Relaxed structures from a DFT study of a free-standing (111) film of 5 cation layers cut from monoclinic (P21/c) HfO2; at -1.5% biaxial strain, bare

They can include metastable forms, forms that only their symmetry keeps from distorting, and reference structures, such as a clean host or a free molecule. Many lattices were held, and may come from another functional. Learned potentials proposed many of the starting structures, and made any amorphous part.

A bulk crystal (HfO2), relaxed in r2SCAN+rVV10 with the lattice of the film's plane held:
{"group": "P-1", "cell": {"a": 5.045, "b": 5.158, "c": 5.205, "alpha": 90.97, "beta": 98.4, "gamma": 90.98}, "sites": [["Hf", "2i", 0.2748, 0.9588, 0.208], ["Hf", "2i", 0.2794, 0.5392, 0.7092], ["O", "2i", 0.0803, 0.8523, 0.8278], ["O", "2i", 0.0811, 0.6468, 0.3292], ["O", "2i", 0.444, 0.2399, 0.4839], ["O", "2i", 0.446, 0.2599, 0.9829]]}

A film (20 Hf and 40 O atoms), relaxed in r2SCAN+rVV10:
60
Lattice="7.1531 0 0 -3.058 6.591 0 0 0 27.6" pbc="T T F"
O -1.226 6.005 6.98
O 1.653 5.343 7.237
O -0.418 1.273 7.31
O 3.33 2.067 7.497
Hf 4.998 0.704 8.01
Hf 1.498 1.095 7.955
Hf -0.217 4.799 8.188
Hf 3.038 4.072 8.266
O 1.152 3.196 8.61
O 5.058 4.085 8.684
O 0.06 6.57 9.128
O 2.918 5.867 9.293
O 5.309 1.651 9.784
O 0.983 0.984 9.999
O 3.111 3.333 10.209
O -0.222 4.372 10.416
Hf 5.081 3.397 10.762
Hf 1.24 2.926 10.87
Hf 6.291 0.267 11.028
Hf -0.568 6.4 11.133
O -2.444 5.427 11.477
O 1.37 6.508 11.706
O -0.563 2.225 11.879
O 2.167 1.511 12.169
O 1.741 3.961 12.57
O 4.472 3.222 12.836
O -0.512 5.492 13.087
O 6.37 0.012 13.281
Hf 4.763 5.15 13.728
Hf 1.427 5.641 13.671
Hf 5.976 2.049 13.929
Hf 2.64 2.54 13.873
O 4.09 1.087 14.319
O 0.762 2.198 14.513
O 2.93 4.468 14.764
O -1.492 3.729 15.03
O -1.918 6.178 15.432
O 0.813 5.465 15.721
O 6.032 1.182 15.894
O 2.694 2.263 16.123
Hf 0.818 1.29 16.467
Hf 4.17 0.832 16.572
Hf -0.991 4.764 16.731
Hf 2.322 4.293 16.838
O 0.471 3.318 17.184
O 4.292 4.357 17.392
O 2.325 0.116 17.601
O 2.095 6.039 17.816
O 4.484 1.823 18.308
O 0.19 1.12 18.472
O 2.344 3.605 18.916
O -0.902 4.495 18.99
Hf 4.365 3.618 19.334
Hf 0.467 2.891 19.412
Hf 1.81 0.004 19.646
Hf 5.463 0.395 19.59
O 4.073 5.623 20.103
O 0.668 6.417 20.29
O 5.749 2.347 20.363
O 1.476 1.686 20.62
